Relaxed structures: Fm-3m TaC(100) on 6H SiC(10-10)

5 cells of TaC(100) on 1 of SiC(10-10), with [011] along [1-210]; the film is strained by −2.4% and −4.2% in the plane and +0.9% along its normal. The learned potential PET-MAD placed the film on the substrate, for up to three pairs of terminations. DFT then relaxed up to 6 Å on each side of the interface, with the rest of the substrate held and the rest of the film rigid, and the same atoms of each slab alone.

The strained slab of Fm-3m TaC(100) alone (30 C and 30 Ta atoms), relaxed in r2SCAN+rVV10:
60
Lattice="3.0743 0 0 0 15.0858 0 0 0 25.6" pbc="T T F"
C 1.532 1.433 7.059
C 1.532 4.45 7.059
C 1.532 7.467 7.059
C 1.532 10.484 7.059
C 1.533 13.501 7.059
Ta 3.07 2.941 7.305
Ta 3.07 5.958 7.305
Ta 3.07 8.976 7.305
Ta 3.07 11.993 7.305
Ta 3.07 15.01 7.305
C 3.071 2.942 9.385
C 3.071 5.959 9.385
C 3.071 8.976 9.385
C 3.071 11.993 9.385
C 3.071 15.01 9.385
Ta 1.534 1.433 9.485
Ta 1.533 4.45 9.486
Ta 1.534 7.467 9.485
Ta 1.534 10.484 9.485
Ta 1.533 13.501 9.486
Ta 3.07 2.94 11.613
Ta 3.07 5.958 11.613
Ta 3.07 8.975 11.613
Ta 3.07 11.992 11.614
Ta 3.07 15.009 11.613
C 1.533 1.432 11.717
C 1.533 4.449 11.718
C 1.533 7.466 11.718
C 1.533 10.483 11.717
C 1.533 13.501 11.717
Ta 1.532 1.432 13.927
C 3.07 2.941 13.927
Ta 1.532 4.449 13.927
C 3.07 5.958 13.927
Ta 1.532 7.467 13.927
C 3.07 8.975 13.927
Ta 1.532 10.484 13.927
C 3.07 11.992 13.927
Ta 1.532 13.501 13.927
C 3.07 15.01 13.927
Ta 3.068 2.942 16.119
Ta 3.068 5.96 16.119
Ta 3.068 8.977 16.119
Ta 3.068 11.994 16.119
Ta 3.068 15.011 16.119
C 1.53 1.434 16.203
C 1.53 4.451 16.203
C 1.53 7.468 16.203
C 1.53 10.485 16.203
C 1.53 13.503 16.203
Ta 1.534 1.437 18.284
Ta 1.534 4.454 18.284
Ta 1.534 7.471 18.284
Ta 1.534 10.489 18.284
Ta 1.534 13.506 18.284
C 3.071 2.946 18.543
C 3.071 5.963 18.543
C 3.071 8.98 18.543
C 3.071 11.997 18.543
C 3.071 15.014 18.543

The interface (72 C, 42 Si and 30 Ta atoms), relaxed in r2SCAN+rVV10:
144
Lattice="3.0743 0 0 0 15.0858 0 0 0 44.8" pbc="T T F"
Si 1.538 5.045 6.858
C 1.537 11.921 6.881
C 1.533 6.829 6.998
Si 1.532 10.199 7.127
Si 3.07 7.479 7.68
C 3.07 9.378 7.713
C 0.001 1.846 7.893
Si 3.073 0.132 8.018
Si 1.537 2.516 8.592
Si 1.536 12.536 8.59
C 1.537 14.413 8.62
C 1.538 4.379 8.661
Si 0.001 5.031 9.526
C 3.073 6.912 9.537
C 3.074 11.944 9.53
Si 3.073 10.065 9.553
Si 1.537 0.032 10.45
C 1.537 1.903 10.44
Si 1.535 7.527 10.407
C 1.536 9.428 10.411
Si 3.074 2.523 11.303
C 0.001 4.409 11.309
Si 3.074 12.567 11.301
C 3.074 14.45 11.3
Si 1.537 5.031 12.193
C 1.537 6.916 12.193
Si 1.537 10.062 12.193
C 1.537 11.948 12.193
Si 0 0.004 13.08
C 0 1.895 13.08
Si 0 7.547 13.08
C 0 9.438 13.08
Si 1.537 2.519 13.968
C 1.537 4.405 13.968
Si 1.537 12.574 13.968
C 1.537 14.459 13.968
Si 0 5.031 14.855
C 0 6.916 14.855
Si 0 10.062 14.855
C 0 11.948 14.855
Si 1.537 0.004 15.743
C 1.537 1.895 15.743
Si 1.537 7.547 15.743
C 1.537 9.438 15.743
Si 0 2.519 16.63
C 0 4.405 16.63
Si 0 12.574 16.63
C 0 14.459 16.63
Si 1.537 5.031 17.517
C 1.537 6.916 17.517
Si 1.537 10.062 17.517
C 1.537 11.948 17.517
Si 0 0.004 18.405
C 0 1.895 18.405
Si 0 7.547 18.405
C 0 9.438 18.405
Si 1.537 2.519 19.292
C 1.537 4.405 19.292
Si 1.537 12.574 19.292
C 1.537 14.459 19.292
C 0 11.945 20.127
Si 0 5.038 20.176
C 0 6.913 20.19
Si 0 10.053 20.181
Si 1.537 -0.001 21.078
C 1.537 1.898 21.127
Si 1.537 7.562 21.085
C 1.537 9.429 21.056
Si 0 12.549 21.874
Si 3.074 2.56 21.992
C 0 4.438 21.961
C 0 14.451 21.957
C 1.537 11.894 22.658
Si 1.537 5.13 22.835
C 1.537 6.992 22.882
Si 1.537 10.031 22.861
Si 0 7.635 23.824
C 0 9.548 23.8
Si 0 14.964 23.76
C 0 1.801 23.917
Si 1.537 12.278 24.435
C 1.537 4.484 24.519
Si 1.537 2.69 24.593
C 1.537 14.149 24.558
Ta 0 10.702 25.933
Ta 0 4.768 26.082
Ta 3.074 13.766 26.337
C 1.537 9.255 26.548
C 1.537 3.156 26.617
Ta 0 7.743 26.62
C 1.537 6.203 26.689
C 1.537 12.227 26.7
C 1.537 0.198 26.813
Ta 3.074 1.649 26.892
C 3.074 4.693 28.847
C 3.074 7.719 28.822
Ta 1.537 12.214 28.819
C 3.074 13.72 28.843
Ta 1.537 6.189 28.882
Ta 1.537 9.239 28.925
C 3.074 10.728 28.874
Ta 1.537 0.128 29.027
C 3.074 1.676 28.959
Ta 1.537 3.226 28.994
Ta 3.074 1.668 31.143
Ta 3.074 7.702 31.095
C 1.537 0.15 31.247
C 1.537 3.186 31.219
Ta 3.074 4.704 31.18
C 1.537 6.201 31.207
C 1.537 9.213 31.197
Ta 3.074 10.719 31.171
C 1.537 12.217 31.195
Ta 3.074 13.714 31.182
Ta 1.537 0.16 33.447
C 3.074 1.668 33.447
Ta 1.537 3.177 33.447
C 3.074 4.686 33.447
Ta 1.537 6.194 33.447
C 3.074 7.703 33.447
Ta 1.537 9.211 33.447
C 3.074 10.72 33.447
Ta 1.537 12.228 33.447
C 3.074 13.737 33.447
Ta 3.072 1.67 35.639
Ta 3.072 4.687 35.639
Ta 3.072 7.704 35.639
Ta 3.072 10.721 35.639
Ta 3.072 13.738 35.639
C 1.534 0.161 35.723
C 1.534 3.179 35.723
C 1.534 6.196 35.723
C 1.534 9.213 35.723
C 1.534 12.23 35.723
Ta 1.539 0.165 37.804
Ta 1.539 3.182 37.804
Ta 1.539 6.199 37.804
Ta 1.539 9.216 37.804
Ta 1.539 12.233 37.804
C 0.001 1.673 38.062
C 0.001 4.69 38.062
C 0.001 7.707 38.062
C 0.001 10.725 38.062
C 0.001 13.742 38.062

The interface (72 C, 42 Si and 30 Ta atoms), relaxed in r2SCAN+rVV10:
144
Lattice="3.0743 0 0 0 15.0858 0 0 0 46.08" pbc="T T F"
Si 3.066 12.787 7.065
C 1.531 11.799 7.64
Si 1.53 9.98 7.886
C 1.536 5.955 8.387
C 3.067 9.108 8.359
Si 0.001 0.016 8.594
C 3.073 1.814 8.592
Si 3.071 7.008 8.615
Si 1.535 2.582 9.197
C 1.535 4.7 9.309
C 1.538 14.396 9.421
Si 1.537 12.525 9.48
C 0 11.881 10.32
Si 3.073 5.052 10.395
Si 3.074 9.995 10.356
C 0.001 6.914 10.472
C 1.538 1.963 11.148
Si 1.538 0.061 11.193
C 1.537 9.413 11.209
Si 1.537 7.526 11.269
Si 0 2.513 12.074
C 0 4.388 12.129
Si 0 12.585 12.12
C 0.001 14.475 12.083
Si 1.537 5.031 13.003
C 1.537 6.916 13.003
Si 1.537 10.062 13.003
C 1.537 11.948 13.003
Si 0 0.004 13.891
C 0 1.895 13.891
Si 0 7.547 13.891
C 0 9.438 13.891
Si 1.537 2.519 14.778
C 1.537 4.405 14.778
Si 1.537 12.574 14.778
C 1.537 14.459 14.778
Si 0 5.031 15.666
C 0 6.916 15.666
Si 0 10.062 15.666
C 0 11.948 15.666
Si 1.537 0.004 16.553
C 1.537 1.895 16.553
Si 1.537 7.547 16.553
C 1.537 9.438 16.553
Si 0 2.519 17.441
C 0 4.405 17.441
Si 0 12.574 17.441
C 0 14.459 17.441
Si 1.537 5.031 18.328
C 1.537 6.916 18.328
Si 1.537 10.062 18.328
C 1.537 11.948 18.328
Si 0 0.004 19.215
C 0 1.895 19.215
Si 0 7.547 19.215
C 0 9.438 19.215
Si 1.537 2.519 20.103
C 1.537 4.405 20.103
Si 1.537 12.574 20.103
C 1.537 14.459 20.103
Si 0 5.036 20.993
C 0 6.938 20.998
Si 0 10.075 21.041
C 0 11.946 20.996
Si 1.537 15.078 21.846
C 1.537 1.875 21.857
Si 1.537 7.61 21.894
C 1.538 9.513 21.969
C 0 14.441 22.66
Si 0 2.41 22.768
C 0.001 4.33 22.775
Si 0.001 12.586 22.765
Si 1.538 4.986 23.608
C 1.537 6.878 23.623
C 1.538 12.194 23.807
Si 1.539 10.15 23.94
C 0.001 1.655 24.535
Si 0 7.561 24.484
Si 3.074 14.674 24.489
C 0.002 9.401 24.638
C 1.536 13.54 24.985
Si 1.538 2.261 25.45
C 1.537 4.359 25.442
Si 0 5.41 25.921
Ta 1.537 13.267 27.124
C 0 11.789 27.554
C 0 14.728 27.607
C 0 8.737 27.693
C 0 2.664 27.822
C 0 5.701 27.767
Ta 1.537 10.256 27.787
Ta 1.537 1.142 27.864
Ta 1.537 4.12 27.945
Ta 1.537 7.285 27.949
C 1.538 10.279 29.906
C 1.537 13.26 29.933
C 1.538 1.154 30.013
C 1.538 7.236 30.021
Ta 0.001 8.764 30.04
Ta 0 11.819 29.98
Ta 0 2.657 30.087
C 1.538 4.176 30.067
Ta 0.001 5.696 30.064
Ta 0 14.72 30.085
Ta 1.538 1.179 32.245
Ta 1.537 4.204 32.237
Ta 1.537 7.24 32.208
Ta 1.538 10.262 32.151
Ta 1.537 13.255 32.245
C 0 2.692 32.328
C 0 5.725 32.314
C 0.001 8.75 32.3
C 0.001 11.755 32.27
C 0.001 14.764 32.312
C 1.538 1.191 34.528
Ta 0 2.699 34.528
C 1.538 4.208 34.528
Ta 0 5.716 34.528
C 1.538 7.225 34.528
Ta 0 8.733 34.528
C 1.538 10.242 34.528
Ta 0 11.751 34.528
C 1.538 13.259 34.528
Ta 0 14.768 34.528
Ta 1.536 1.192 36.72
Ta 1.536 4.209 36.72
Ta 1.536 7.226 36.72
Ta 1.536 10.243 36.72
Ta 1.536 13.261 36.72
C 3.072 2.701 36.804
C 3.072 5.718 36.804
C 3.072 8.735 36.804
C 3.072 11.752 36.804
C 3.072 14.769 36.804
Ta 0.003 2.704 38.885
Ta 0.003 5.721 38.885
Ta 0.003 8.738 38.885
Ta 0.003 11.755 38.885
Ta 0.003 14.773 38.885
C 1.539 1.196 39.144
C 1.539 4.213 39.144
C 1.539 7.23 39.144
C 1.539 10.247 39.144
C 1.539 13.264 39.144
